Relaxed structures from a DFT study of an adlayer of acac on Si-terminated NiSi2(111)

They can include metastable forms and reference structures, such as a clean host or a free molecule. Learned potentials proposed many of the starting structures, and made any amorphous part.

A slab (C25H35Ni36O10Si72), relaxed in rev-vdW-DF2 with the first 54 atoms held:
178
Lattice="11.5344 0 0 -5.7672 9.9891 0 0 0 32.5" pbc="T T F"
Si 0 2.22 6
Si 3.845 2.22 6
Si 7.69 2.22 6
Si -1.922 5.55 6
Si 1.922 5.55 6
Si 5.767 5.55 6
Si -3.845 8.879 6
Si 0 8.879 6
Si 3.845 8.879 6
Ni 1.922 1.11 6.785
Ni 5.767 1.11 6.785
Ni 9.612 1.11 6.785
Ni 0 4.44 6.785
Ni 3.845 4.44 6.785
Ni 7.69 4.44 6.785
Ni -1.922 7.769 6.785
Ni 1.922 7.769 6.785
Ni 5.767 7.769 6.785
Si 0 0 7.57
Si 3.845 0 7.57
Si 7.69 0 7.57
Si -1.922 3.33 7.57
Si 1.922 3.33 7.57
Si 5.767 3.33 7.57
Si -3.845 6.659 7.57
Si 0 6.659 7.57
Si 3.845 6.659 7.57
Si 1.922 1.11 9.139
Si 5.767 1.11 9.139
Si 9.612 1.11 9.139
Si 0 4.44 9.139
Si 3.845 4.44 9.139
Si 7.69 4.44 9.139
Si -1.922 7.769 9.139
Si 1.922 7.769 9.139
Si 5.767 7.769 9.139
Ni 0 0 9.924
Ni 3.845 0 9.924
Ni 7.69 0 9.924
Ni -1.922 3.33 9.924
Ni 1.922 3.33 9.924
Ni 5.767 3.33 9.924
Ni -3.845 6.659 9.924
Ni 0 6.659 9.924
Ni 3.845 6.659 9.924
Si 0 2.22 10.709
Si 3.845 2.22 10.709
Si 7.69 2.22 10.709
Si -1.922 5.55 10.709
Si 1.922 5.55 10.709
Si 5.767 5.55 10.709
Si -3.845 8.879 10.709
Si 0 8.879 10.709
Si 3.845 8.879 10.709
Si -1.891 3.311 12.285
Si 1.949 3.311 12.291
Si 5.797 3.306 12.293
Si -3.817 6.647 12.293
Si 0.032 6.646 12.29
Si 3.875 6.64 12.296
Si -5.736 9.972 12.294
Si -1.896 9.969 12.292
Si 1.95 9.972 12.29
Ni 0.031 2.198 13.048
Ni 3.867 2.198 13.027
Ni -1.889 5.535 13.035
Ni 1.954 5.531 13.043
Ni 5.799 5.525 13.034
Ni -3.813 8.866 13.05
Ni 0.027 8.863 13.041
Ni 3.873 8.862 13.029
Ni 7.728 2.198 13.052
Si 7.725 4.425 13.85
Si 1.959 1.091 13.899
Si 5.788 1.096 13.862
Si 9.652 1.081 13.883
Si 0.034 4.424 13.854
Si 3.878 4.411 13.864
Si 5.795 7.749 13.853
Si -1.89 7.752 13.894
Si 1.957 7.755 13.871
Si -1.868 5.523 15.431
Si 0.061 2.188 15.476
Si 3.889 2.195 15.465
Si 7.75 2.19 15.466
Si 1.99 5.533 15.48
Si 5.822 5.503 15.473
Si 3.905 8.845 15.463
Si -3.796 8.857 15.508
Si 0.042 8.854 15.481
Ni 5.799 1.1 16.13
Ni 0.06 4.425 16.133
Ni 3.91 4.404 16.141
Ni 7.752 4.408 16.132
Ni 5.807 7.725 16.118
Ni 1.988 1.09 16.185
Ni 9.683 1.063 16.179
Ni -1.869 7.721 16.184
Ni 1.987 7.753 16.152
Si -1.862 3.311 16.881
Si 7.692 0.04 16.952
Si 5.858 3.306 17.029
Si 1.963 3.374 16.999
Si 0.135 6.63 17.005
Si 3.94 6.574 17.018
Si 7.658 6.617 16.993
Si -5.672 9.932 17.025
Si -1.823 9.902 17.038
H -1.872 5.811 18.077
H 3.568 2.033 18.228
H 3.46 8.689 18.192
O 7.489 0.282 18.739
O 5.764 3.385 18.744
O -5.421 9.603 18.725
O 1.831 3.633 18.811
O 4.042 6.417 18.841
O 0.37 6.469 18.821
O 7.412 6.483 18.792
O -1.644 9.729 18.874
C -1.879 6.034 19.142
C 3.214 1.837 19.239
H -0.266 2.136 19.158
C 3.119 8.505 19.211
H 9.732 1.31 19.279
H 8.326 3.261 19.267
C -3.139 6.317 19.646
C 2.189 9.446 19.646
C 3.626 0.602 19.727
C 2.296 2.778 19.693
C -0.616 6.29 19.664
C 3.525 7.271 19.691
C 10.703 1.429 19.787
C 11.399 0.126 19.854
C 6.337 3.443 19.943
C 7.681 3.306 20.152
H 4.526 4.346 20.535
H -1.003 1.844 20.782
H 6.401 8.463 20.871
H 6.641 0.438 20.983
C 5.319 3.755 21.007
C 5.845 9.389 21.007
C 1.649 9.653 21.022
C 3.533 0.141 21.144
C 1.752 2.918 21.08
H 0.835 3.52 21.069
C -0.277 6.389 21.114
C -3.481 6.536 21.082
C 3.46 6.805 21.106
H 2.906 5.856 21.174
H 6.982 6.346 21.226
H 0.807 6.476 21.233
H -1.577 9.265 21.29
H 4.863 2.832 21.398
C 8.378 3.354 21.427
H -3.281 7.582 21.362
H 1.218 8.729 21.429
H -3.276 9.834 21.367
H 1.522 1.941 21.527
O -1.967 3.714 21.477
H 4.487 6.608 21.45
H -0.648 5.497 21.641
H -0.755 7.269 21.573
H 2.497 3.409 21.729
H -2.893 5.886 21.737
H 2.46 9.982 21.695
H 3.018 7.553 21.772
H 3.807 0.935 21.853
H 5.743 4.31 21.851
C 5.335 9.672 22.329
O 10.254 0.549 22.609
H 6.809 2.34 22.61
C 7.731 2.919 22.733
H 6.317 7.864 23.121
H 8.478 2.315 23.267
H 7.513 3.804 23.354
C 5.902 8.822 23.462
H -4.82 9.384 23.952
H 5.124 8.649 24.217

A slab (C25H35Ni36O10Si72), relaxed in rev-vdW-DF2 with the first 54 atoms held:
178
Lattice="11.5344 0 0 -5.7672 9.9891 0 0 0 32.5" pbc="T T F"
Si 0 2.22 6
Si 3.845 2.22 6
Si 7.69 2.22 6
Si -1.922 5.55 6
Si 1.922 5.55 6
Si 5.767 5.55 6
Si -3.845 8.879 6
Si 0 8.879 6
Si 3.845 8.879 6
Ni 1.922 1.11 6.785
Ni 5.767 1.11 6.785
Ni 9.612 1.11 6.785
Ni 0 4.44 6.785
Ni 3.845 4.44 6.785
Ni 7.69 4.44 6.785
Ni -1.922 7.769 6.785
Ni 1.922 7.769 6.785
Ni 5.767 7.769 6.785
Si 0 0 7.57
Si 3.845 0 7.57
Si 7.69 0 7.57
Si -1.922 3.33 7.57
Si 1.922 3.33 7.57
Si 5.767 3.33 7.57
Si -3.845 6.659 7.57
Si 0 6.659 7.57
Si 3.845 6.659 7.57
Si 1.922 1.11 9.139
Si 5.767 1.11 9.139
Si 9.612 1.11 9.139
Si 0 4.44 9.139
Si 3.845 4.44 9.139
Si 7.69 4.44 9.139
Si -1.922 7.769 9.139
Si 1.922 7.769 9.139
Si 5.767 7.769 9.139
Ni 0 0 9.924
Ni 3.845 0 9.924
Ni 7.69 0 9.924
Ni -1.922 3.33 9.924
Ni 1.922 3.33 9.924
Ni 5.767 3.33 9.924
Ni -3.845 6.659 9.924
Ni 0 6.659 9.924
Ni 3.845 6.659 9.924
Si 0 2.22 10.709
Si 3.845 2.22 10.709
Si 7.69 2.22 10.709
Si -1.922 5.55 10.709
Si 1.922 5.55 10.709
Si 5.767 5.55 10.709
Si -3.845 8.879 10.709
Si 0 8.879 10.709
Si 3.845 8.879 10.709
Si -1.898 3.302 12.295
Si 1.948 3.304 12.298
Si 5.802 3.3 12.297
Si -3.819 6.642 12.292
Si 0.034 6.641 12.29
Si 3.874 6.643 12.297
Si -1.898 9.964 12.291
Si 1.955 9.97 12.292
Si 5.785 9.953 12.292
Ni 0.023 2.173 13.013
Ni 3.875 2.191 13.032
Ni -1.895 5.534 13.033
Ni 1.958 5.533 13.048
Ni 5.8 5.523 13.025
Ni -3.821 8.856 13.05
Ni 0.033 8.856 13.022
Ni 7.728 2.193 13.062
Ni 3.865 8.853 13.066
Si 0.023 4.401 13.794
Si 1.948 1.088 13.877
Si 5.798 1.08 13.868
Si 9.649 1.082 13.929
Si 3.883 4.41 13.851
Si 7.72 4.42 13.867
Si 5.793 7.739 13.874
Si -1.885 7.754 13.865
Si 1.947 7.755 13.917
Si 0.05 8.854 15.441
Si 0.052 2.164 15.453
Si 3.89 2.174 15.454
Si 7.754 2.192 15.518
Si -1.89 5.527 15.459
Si 1.962 5.528 15.483
Si 5.812 5.515 15.457
Si -3.809 8.859 15.488
Si 3.881 8.851 15.514
Ni 0.03 4.39 16.03
Ni 5.813 1.06 16.145
Ni 3.895 4.396 16.117
Ni 7.715 4.425 16.143
Ni 5.81 7.718 16.144
Ni -1.868 7.754 16.145
Ni 1.986 1.087 16.164
Ni 9.682 1.084 16.236
Ni 1.952 7.742 16.227
Si 0.014 6.61 16.944
Si 5.762 3.223 16.976
Si -1.885 3.384 17.017
Si 1.926 3.397 16.957
Si 3.918 6.557 17.004
Si -3.749 6.722 17.046
Si -5.65 9.913 17.025
Si -1.837 9.91 17.04
Si 7.697 0.047 17.064
H 3.273 1.947 18.183
H 6.587 5.068 18.152
H 3.535 8.659 18.188
O -0.296 5.898 18.504
O -2.058 3.719 18.719
O 1.88 3.77 18.748
O -5.309 9.501 18.72
H 0.069 2.049 18.791
O 5.617 3.017 18.765
O 4.012 6.36 18.815
O 7.696 0.348 18.907
O -3.644 6.901 18.878
O -1.718 9.807 18.871
C 6.568 5.051 19.246
C 3.318 8.523 19.248
H 10.052 1.403 19.285
C 3.078 1.876 19.253
C -0.438 1.524 19.615
C 3.579 0.683 19.747
C 2.309 2.949 19.686
C 5.97 3.889 19.69
C 3.667 7.26 19.704
C 0.166 0.197 19.81
C -0.551 6.098 19.763
C 7.311 6.102 19.755
C 2.498 9.523 19.765
H -0.575 8.208 19.884
C -1.974 4.042 19.977
H 1.012 7.48 20.116
H 8.183 2.467 20.379
C -0.052 7.361 20.364
H -0.407 2.102 20.536
C -1.264 5.143 20.481
C 8.827 3.155 20.937
H 0.969 3.901 21.04
H -4.794 8.679 21.006
C -5.322 9.626 21.041
C 1.883 3.293 21.077
C 5.626 3.487 21.087
C 3.641 6.777 21.12
C 3.717 0.277 21.176
H 4.535 3.394 21.171
H 4.318 5.919 21.211
C 7.496 6.435 21.201
C 2.201 9.767 21.21
H 7.08 0.416 21.306
H 6.045 2.497 21.317
H -3.26 7.199 21.316
H -2.445 9.252 21.325
H 4.79 0.254 21.436
H 2.63 6.429 21.395
H -0.203 7.4 21.451
H 9.529 2.571 21.555
H 8.22 3.74 21.641
H 2.659 3.891 21.585
H -1.347 5.304 21.558
H 6.554 6.808 21.633
H 8.824 0.286 21.688
H 1.692 2.4 21.685
H 5.979 4.211 21.83
H 7.785 5.553 21.786
H 3.943 7.566 21.821
H 2.032 8.83 21.757
H 3.207 0.969 21.854
C 0.122 0.173 22.333
O -0.58 1.184 22.56
H -4.467 8.548 23.28
C -5.097 9.409 23.542
H 1.256 0.12 24.157
H 5.598 9.07 24.167

A slab (C25H35Ni36O10Si72), relaxed in rev-vdW-DF2 with the first 54 atoms held:
178
Lattice="11.5344 0 0 -5.7672 9.9891 0 0 0 32.5" pbc="T T F"
Si 0 2.22 6
Si 3.845 2.22 6
Si 7.69 2.22 6
Si -1.922 5.55 6
Si 1.922 5.55 6
Si 5.767 5.55 6
Si -3.845 8.879 6
Si 0 8.879 6
Si 3.845 8.879 6
Ni 1.922 1.11 6.785
Ni 5.767 1.11 6.785
Ni 9.612 1.11 6.785
Ni 0 4.44 6.785
Ni 3.845 4.44 6.785
Ni 7.69 4.44 6.785
Ni -1.922 7.769 6.785
Ni 1.922 7.769 6.785
Ni 5.767 7.769 6.785
Si 0 0 7.57
Si 3.845 0 7.57
Si 7.69 0 7.57
Si -1.922 3.33 7.57
Si 1.922 3.33 7.57
Si 5.767 3.33 7.57
Si -3.845 6.659 7.57
Si 0 6.659 7.57
Si 3.845 6.659 7.57
Si 1.922 1.11 9.139
Si 5.767 1.11 9.139
Si 9.612 1.11 9.139
Si 0 4.44 9.139
Si 3.845 4.44 9.139
Si 7.69 4.44 9.139
Si -1.922 7.769 9.139
Si 1.922 7.769 9.139
Si 5.767 7.769 9.139
Ni 0 0 9.924
Ni 3.845 0 9.924
Ni 7.69 0 9.924
Ni -1.922 3.33 9.924
Ni 1.922 3.33 9.924
Ni 5.767 3.33 9.924
Ni -3.845 6.659 9.924
Ni 0 6.659 9.924
Ni 3.845 6.659 9.924
Si 0 2.22 10.709
Si 3.845 2.22 10.709
Si 7.69 2.22 10.709
Si -1.922 5.55 10.709
Si 1.922 5.55 10.709
Si 5.767 5.55 10.709
Si -3.845 8.879 10.709
Si 0 8.879 10.709
Si 3.845 8.879 10.709
Si -1.887 3.309 12.295
Si 1.95 3.31 12.293
Si 5.802 3.294 12.298
Si -3.812 6.642 12.297
Si 0.031 6.649 12.294
Si 3.882 6.65 12.296
Si -5.728 9.98 12.291
Si -1.893 9.964 12.293
Si 1.958 9.975 12.294
Ni 0.034 2.2 13.044
Ni 3.868 2.186 13.033
Ni -1.886 5.534 13.034
Ni 1.956 5.54 13.024
Ni 5.804 5.514 13.024
Ni -3.81 8.863 13.046
Ni 0.034 8.866 13.043
Ni 3.886 8.879 13.034
Ni 7.736 2.194 13.057
Si 3.873 4.408 13.828
Si 5.801 7.744 13.831
Si 1.951 1.084 13.91
Si 5.798 1.096 13.873
Si 9.666 1.096 13.932
Si 0.037 4.424 13.856
Si 7.735 4.418 13.867
Si -1.885 7.749 13.882
Si 1.97 7.764 13.854
Si 5.823 5.487 15.449
Si 1.988 5.555 15.444
Si 0.078 2.201 15.496
Si 3.873 2.176 15.46
Si 7.761 2.18 15.497
Si -1.877 5.518 15.467
Si -3.79 8.843 15.499
Si 0.052 8.849 15.487
Si 3.933 8.873 15.47
Ni 5.801 1.087 16.147
Ni 0.077 4.448 16.124
Ni 3.877 4.402 16.091
Ni 7.743 4.39 16.146
Ni 5.819 7.696 16.086
Ni 2.016 7.78 16.126
Ni 1.983 1.075 16.211
Ni 9.711 1.09 16.239
Ni -1.865 7.717 16.165
Si 7.71 0.043 16.995
Si 5.736 3.311 16.968
Si -1.777 3.361 17.032
Si 1.958 3.404 17.02
Si 0.173 6.645 16.982
Si 3.944 6.562 16.969
Si 7.653 6.593 17.017
Si -5.649 9.861 17.041
Si -1.824 9.88 17.043
H -1.827 6.105 18.141
H 3.472 1.952 18.197
H 7.752 2.918 18.206
H 3.385 8.586 18.171
O 5.487 3.366 18.748
O 6.127 9.283 18.718
O 7.564 0.257 18.804
O -1.589 3.555 18.829
O 1.941 3.696 18.849
O 4.06 6.368 18.767
O 7.433 6.493 18.821
O 0.43 6.644 18.762
O -1.653 9.71 18.872
H 0.213 1.838 18.953
C 3.215 1.816 19.245
C -1.822 6.368 19.198
C 3.166 8.447 19.232
H 10.129 1.274 19.306
C 7.721 3.17 19.267
C 3.639 0.592 19.736
C -0.379 1.309 19.711
C 2.411 2.841 19.726
C 6.417 3.361 19.682
C 8.989 3.482 19.739
C -3.112 6.485 19.696
C -0.548 6.63 19.654
C 3.566 7.195 19.662
C 2.346 9.467 19.706
C -5.706 9.905 19.845
H -0.375 1.829 20.666
H 6.06 8.142 20.945
H 2.922 5.664 20.983
C 3.468 6.617 21.033
C -0.112 6.947 21.045
C 5.85 9.203 21.034
C 5.894 3.538 21.067
H 5.257 4.433 21.118
C -3.505 6.641 21.127
H 0.401 7.919 21.058
C 2.08 9.877 21.118
C 3.583 0.147 21.161
H 6.831 0.297 21.211
C 2.005 3.063 21.15
C 9.415 3.665 21.158
H 1.206 3.814 21.193
H -1.245 4.329 21.206
H 5.253 2.675 21.31
H 7.028 6.216 21.278
H -1.527 9.271 21.306
H 8.561 0.685 21.39
H 0.619 6.195 21.383
H 4.482 6.403 21.405
H -3.549 7.705 21.402
H -3.218 9.841 21.418
H 1.638 2.141 21.624
H 9.708 2.701 21.607
H 2.864 3.419 21.744
H 2.983 7.288 21.748
H 6.69 3.596 21.818
H 8.609 4.072 21.778
H -2.8 6.148 21.805
H -0.944 6.97 21.756
H 2.229 9.065 21.839
H 3.874 0.951 21.853
C 5.539 9.715 22.344
O 10.988 0.902 22.626
H 5.967 7.72 23.194
C 5.602 8.712 23.492
H 4.596 8.605 23.928
H 6.248 9.116 24.285

A slab (C30H42Ni36O12Si72), relaxed in rev-vdW-DF2 with the first 54 atoms held:
192
Lattice="11.5344 0 0 -5.7672 9.9891 0 0 0 32.5" pbc="T T F"
Si 0 2.22 6
Si 3.845 2.22 6
Si 7.69 2.22 6
Si -1.922 5.55 6
Si 1.922 5.55 6
Si 5.767 5.55 6
Si -3.845 8.879 6
Si 0 8.879 6
Si 3.845 8.879 6
Ni 1.922 1.11 6.785
Ni 5.767 1.11 6.785
Ni 9.612 1.11 6.785
Ni 0 4.44 6.785
Ni 3.845 4.44 6.785
Ni 7.69 4.44 6.785
Ni -1.922 7.769 6.785
Ni 1.922 7.769 6.785
Ni 5.767 7.769 6.785
Si 0 0 7.57
Si 3.845 0 7.57
Si 7.69 0 7.57
Si -1.922 3.33 7.57
Si 1.922 3.33 7.57
Si 5.767 3.33 7.57
Si -3.845 6.659 7.57
Si 0 6.659 7.57
Si 3.845 6.659 7.57
Si 1.922 1.11 9.139
Si 5.767 1.11 9.139
Si 9.612 1.11 9.139
Si 0 4.44 9.139
Si 3.845 4.44 9.139
Si 7.69 4.44 9.139
Si -1.922 7.769 9.139
Si 1.922 7.769 9.139
Si 5.767 7.769 9.139
Ni 0 0 9.924
Ni 3.845 0 9.924
Ni 7.69 0 9.924
Ni -1.922 3.33 9.924
Ni 1.922 3.33 9.924
Ni 5.767 3.33 9.924
Ni -3.845 6.659 9.924
Ni 0 6.659 9.924
Ni 3.845 6.659 9.924
Si 0 2.22 10.709
Si 3.845 2.22 10.709
Si 7.69 2.22 10.709
Si -1.922 5.55 10.709
Si 1.922 5.55 10.709
Si 5.767 5.55 10.709
Si -3.845 8.879 10.709
Si 0 8.879 10.709
Si 3.845 8.879 10.709
Si -1.887 3.303 12.297
Si 1.951 3.315 12.293
Si 5.791 3.323 12.298
Si 0.034 6.633 12.299
Si 3.875 6.645 12.297
Si -3.807 6.655 12.296
Si -5.721 9.978 12.293
Si -1.892 9.976 12.294
Si 1.941 9.967 12.299
Ni 3.865 2.209 13.02
Ni 7.713 2.198 13.035
Ni -1.887 5.523 13.009
Ni 5.801 5.549 13.036
Ni 0.018 8.846 13.046
Ni 3.886 8.872 13.009
Ni 0.047 2.197 13.053
Ni 1.961 5.526 13.057
Ni -3.8 8.877 13.055
Si 5.776 1.089 13.833
Si 9.647 1.098 13.849
Si 7.725 4.426 13.841
Si 1.967 7.759 13.834
Si 1.973 1.101 13.933
Si 0.028 4.423 13.872
Si 3.894 4.416 13.884
Si -1.897 7.725 13.894
Si 5.808 7.771 13.861
Si -1.874 5.483 15.449
Si 3.908 8.873 15.425
Si 0.062 2.193 15.493
Si 3.901 2.211 15.47
Si 7.697 2.19 15.466
Si 1.981 5.519 15.508
Si 5.832 5.562 15.474
Si 0.033 8.819 15.507
Si -3.754 8.87 15.511
Ni 5.777 1.067 16.089
Ni 9.639 1.094 16.116
Ni 0.043 4.396 16.148
Ni 7.719 4.4 16.106
Ni 2.012 7.763 16.089
Ni 5.836 7.799 16.13
Ni 2.016 1.108 16.233
Ni 3.946 4.429 16.167
Ni -1.874 7.665 16.175
Si 7.681 0.041 16.948
Si 0.025 0.073 16.993
Si 5.856 3.275 17.036
Si 9.54 3.265 17.012
Si 2.05 3.389 17.045
Si 7.697 6.534 17.035
Si 0.148 6.617 16.988
Si 3.958 6.634 16.963
Si -1.799 9.866 17.068
H 3.578 8.807 18.101
H 0.022 2.922 18.191
H -4.396 8.537 18.183
O 7.473 0.225 18.733
O 6.293 2.94 18.66
H -1.616 5.554 18.701
O 4.178 6.55 18.747
O 0.71 6.636 18.657
O -1.476 9.378 18.743
O -0.008 0.373 18.795
H 3.967 1.876 18.835
O 9.272 3.1 18.81
O 2.154 3.713 18.84
O 7.471 6.28 18.855
C 3.326 8.642 19.149
C -0.017 3.121 19.261
H -1.881 7.202 19.269
C -4.542 8.49 19.264
H 2.387 1.342 19.406
H 4.14 4.117 19.557
C -1.45 6.23 19.553
C 3.792 7.435 19.632
C 2.31 9.463 19.622
C 3.452 1.4 19.681
C -1.322 3.171 19.727
C 1.219 3.5 19.747
C -5.279 9.578 19.722
C -0.016 6.442 19.758
C 7.259 7.22 19.753
C 3.979 0.039 19.869
C 6.03 3.206 19.94
H 5.476 5.198 19.864
C 5.028 4.252 20.186
H 7.556 1.932 20.451
H -1.929 5.846 20.45
H 3.558 1.995 20.586
C 6.775 2.549 20.88
H 1.683 6.591 20.947
C 0.607 6.482 20.978
C 1.794 9.541 21.009
H 0.768 9.923 20.999
C -1.77 3.332 21.131
C 3.951 7.056 21.067
H -1.098 8.469 21.123
C -1.593 9.439 21.092
C -5.557 9.977 21.129
H 10.925 0.715 21.16
C 1.629 3.608 21.173
H 8.853 3.939 21.17
H 4.744 4.316 21.236
C 7.376 6.82 21.184
H 2.489 4.277 21.28
H 7.112 5.764 21.33
H 3.469 6.099 21.295
H 5.016 6.905 21.268
H 1.932 2.616 21.55
H -3.109 6.94 21.508
H 1.8 8.565 21.498
H 8.158 0.248 21.625
H 1.119 0.438 21.571
H 9.494 2.36 21.579
H 3.586 7.836 21.741
H -1.004 3.784 21.765
H 0.813 3.958 21.808
H 5.719 9.117 21.76
H 6.794 7.466 21.851
C 6.743 2.552 22.329
C 0.002 6.37 22.284
C 3.849 0.069 22.365
O 3.062 1.027 22.504
O -1.22 6.295 22.513
O 7.621 1.911 22.943
H 4.673 2.974 22.883
H 5.785 4.365 23.058
C 5.695 3.271 23.161
H 1.894 5.843 23.264
C 0.964 6.397 23.463
H -0.153 9.666 23.532
H -1.388 8.393 23.639
C -1.24 9.482 23.588
H 1.244 7.444 23.678
H 5.868 3.009 24.211
H 0.468 5.991 24.352
H -1.636 9.962 24.49

A slab (C30H42Ni36O12Si72), relaxed in rev-vdW-DF2 with the first 54 atoms held:
192
Lattice="11.5344 0 0 -5.7672 9.9891 0 0 0 32.5" pbc="T T F"
Si 0 2.22 6
Si 3.845 2.22 6
Si 7.69 2.22 6
Si -1.922 5.55 6
Si 1.922 5.55 6
Si 5.767 5.55 6
Si -3.845 8.879 6
Si 0 8.879 6
Si 3.845 8.879 6
Ni 1.922 1.11 6.785
Ni 5.767 1.11 6.785
Ni 9.612 1.11 6.785
Ni 0 4.44 6.785
Ni 3.845 4.44 6.785
Ni 7.69 4.44 6.785
Ni -1.922 7.769 6.785
Ni 1.922 7.769 6.785
Ni 5.767 7.769 6.785
Si 0 0 7.57
Si 3.845 0 7.57
Si 7.69 0 7.57
Si -1.922 3.33 7.57
Si 1.922 3.33 7.57
Si 5.767 3.33 7.57
Si -3.845 6.659 7.57
Si 0 6.659 7.57
Si 3.845 6.659 7.57
Si 1.922 1.11 9.139
Si 5.767 1.11 9.139
Si 9.612 1.11 9.139
Si 0 4.44 9.139
Si 3.845 4.44 9.139
Si 7.69 4.44 9.139
Si -1.922 7.769 9.139
Si 1.922 7.769 9.139
Si 5.767 7.769 9.139
Ni 0 0 9.924
Ni 3.845 0 9.924
Ni 7.69 0 9.924
Ni -1.922 3.33 9.924
Ni 1.922 3.33 9.924
Ni 5.767 3.33 9.924
Ni -3.845 6.659 9.924
Ni 0 6.659 9.924
Ni 3.845 6.659 9.924
Si 0 2.22 10.709
Si 3.845 2.22 10.709
Si 7.69 2.22 10.709
Si -1.922 5.55 10.709
Si 1.922 5.55 10.709
Si 5.767 5.55 10.709
Si -3.845 8.879 10.709
Si 0 8.879 10.709
Si 3.845 8.879 10.709
Si -1.886 3.309 12.295
Si 1.945 3.312 12.296
Si 5.795 3.319 12.284
Si -3.803 6.649 12.295
Si 0.022 6.637 12.299
Si 3.855 6.643 12.298
Si -5.733 9.978 12.299
Si -1.892 9.972 12.293
Si 1.932 9.969 12.292
Ni 3.878 2.201 13.026
Ni 7.712 2.2 13.029
Ni -1.885 5.524 13.034
Ni 5.799 5.548 13.025
Ni -3.803 8.869 13.045
Ni 3.861 8.869 13.008
Ni 0.038 2.203 13.05
Ni 1.932 5.526 13.056
Ni 0.016 8.85 13.05
Si 3.871 4.422 13.812
Si 7.728 4.426 13.834
Si 5.792 7.774 13.831
Si 1.963 1.101 13.892
Si 5.79 1.08 13.858
Si 9.641 1.101 13.853
Si 0.017 4.418 13.945
Si -1.895 7.729 13.906
Si 1.945 7.751 13.866
Si 7.718 2.197 15.444
Si 5.817 5.56 15.428
Si 3.87 8.874 15.428
Si 0.054 2.207 15.522
Si 3.906 2.203 15.452
Si -1.866 5.491 15.514
Si 1.938 5.509 15.539
Si 0.029 8.821 15.531
Si -3.767 8.873 15.493
Ni 5.809 1.066 16.133
Ni 9.641 1.098 16.114
Ni 3.912 4.429 16.06
Ni 7.713 4.41 16.099
Ni 1.985 7.742 16.134
Ni 5.8 7.813 16.085
Ni 2.015 1.105 16.166
Ni -1.88 7.695 16.185
Ni 0.025 4.391 16.258
Si 5.803 3.311 16.872
Si 3.951 6.607 16.924
Si 7.733 0.01 16.964
Si 0.03 0.097 16.98
Si 2.047 3.326 17.045
Si 7.654 6.575 16.962
Si 9.517 3.248 17.114
Si 0.132 6.651 17.131
Si -1.844 9.94 17.06
H -4.231 8.681 18.082
H 3.755 8.7 18.198
O 7.644 0.157 18.74
O 2.538 3.474 18.687
H -1.715 5.505 18.668
O 4.159 6.343 18.683
O 7.305 6.329 18.696
O -1.808 9.558 18.736
O 0.102 0.503 18.778
O 9.264 3.058 18.777
H 0.138 4.183 18.94
O 0.54 6.741 18.851
C -4.483 8.573 19.135
H 4.304 2.174 19.154
H -2.102 7.135 19.238
C 3.379 8.454 19.195
H 5.901 1.423 19.275
H 0.018 2.517 19.454
H 7.023 4.12 19.523
C -1.664 6.173 19.542
C 3.72 7.165 19.61
C 7.094 7.274 19.595
C 2.371 9.309 19.631
C -5.132 9.683 19.662
C 4.928 1.515 19.777
C 0.405 3.497 19.756
C 4.295 0.188 19.888
C 1.87 3.441 19.862
C -0.27 6.454 19.891
C 8.686 2.912 19.985
H 9.889 1.209 20.25
C 7.529 3.555 20.309
H -2.214 5.737 20.377
H -0.053 3.797 20.698
H 5.075 1.955 20.763
C 9.428 1.976 20.88
H 0.805 8.713 20.92
C 1.698 9.359 20.948
C 2.589 3.4 21.023
H 3.673 3.493 20.965
H 2.82 5.809 20.955
H 6.402 5.868 21.023
C 3.626 6.561 20.956
C 6.905 6.836 20.991
H -2.306 8.581 20.984
C 0.497 0.044 21.1
H 7.086 0.38 21.145
C -1.766 9.526 21.057
H 0.569 1.132 21.249
H 4.526 5.964 21.152
C 0.204 6.472 21.174
H 1.255 6.675 21.324
H -1.305 2.481 21.439
H -3.642 6.692 21.47
H 5.276 9.724 21.483
H 8.771 1.506 21.612
C 6.871 3.607 21.608
H 6.347 7.567 21.584
O 5.723 4.09 21.669
H -4.489 9.548 21.692
H 3.47 7.294 21.754
H 2.339 9.03 21.774
C 2.016 3.265 22.356
O -1.794 6.041 22.44
C -0.565 6.218 22.384
C -1.437 9.986 22.401
O 0.834 2.953 22.588
O 5.174 0.868 22.663
C 7.535 3.206 22.905
H 8.606 3.444 22.93
H 7.389 2.128 23.085
H -2.474 8.292 23.326
H 3.801 2.756 23.449
H 3.465 4.476 23.417
C 2.98 3.491 23.5
C -2.213 9.339 23.535
H 1.218 6.64 23.597
H 7.019 3.737 23.714
C 0.231 6.161 23.674
H -3.151 9.904 23.682
H 0.381 5.099 23.929
H 2.453 3.402 24.457
H -0.35 6.622 24.483
H -1.635 9.41 24.465
